Relaxed crystal structures

Nd7Ni5In6Ge3 (P-6), relaxed in r2SCAN:
{"group": "P-6", "cell": {"a": 11.343, "c": 4.17}, "sites": [["Nd", "1a", 0, 0, 0], ["Nd", "3j", 0.0737, 0.3786, 0], ["Nd", "3j", 0.3784, 0.2948, 0], ["Ni", "1c", "1/3", "2/3", 0], ["Ni", "1e", "2/3", "1/3", 0], ["Ni", "3k", 0.2473, 0.0835, 0.5], ["In", "3k", 0.1654, 0.6453, 0.5], ["In", "3k", 0.5146, 0.1671, 0.5], ["Ge", "3k", 0.0783, 0.8475, 0.5]]}

La5In2Ge (Pbam), relaxed in r2SCAN:
{"group": "Pbam", "cell": {"a": 6.991, "b": 13.519, "c": 5.382}, "sites": [["La", "2a", 0, 0, 0], ["La", "4g", 0.1438, 0.2835, 0], ["La", "4h", 0.1479, 0.586, 0.5], ["In", "4h", 0.1031, 0.8442, 0.5], ["Ge", "2c", 0, 0.5, 0]]}

La5In2Ge (I4/mcm), relaxed in r2SCAN:
{"group": "I4/mcm", "cell": {"a": 12.724, "c": 6.372}, "sites": [["La", "4b", 0, 0.5, 0.25], ["La", "16k", 0.0836, 0.2074, 0], ["Ge", "4a", 0, 0, 0.25], ["In", "8h", 0.1605, 0.6605, 0]]}

Ba2In7Ge (P-4m2), relaxed in r2SCAN:
{"group": "P-4m2", "cell": {"a": 5.041, "c": 11.662}, "sites": [["Ba", "2g", 0, 0.5, 0.259], ["In", "1a", 0, 0, 0], ["In", "1b", 0.5, 0.5, 0], ["In", "1c", 0.5, 0.5, 0.5], ["In", "2g", 0, 0.5, 0.6218], ["In", "2g", 0, 0.5, 0.8651], ["Ge", "1d", 0, 0, 0.5]]}
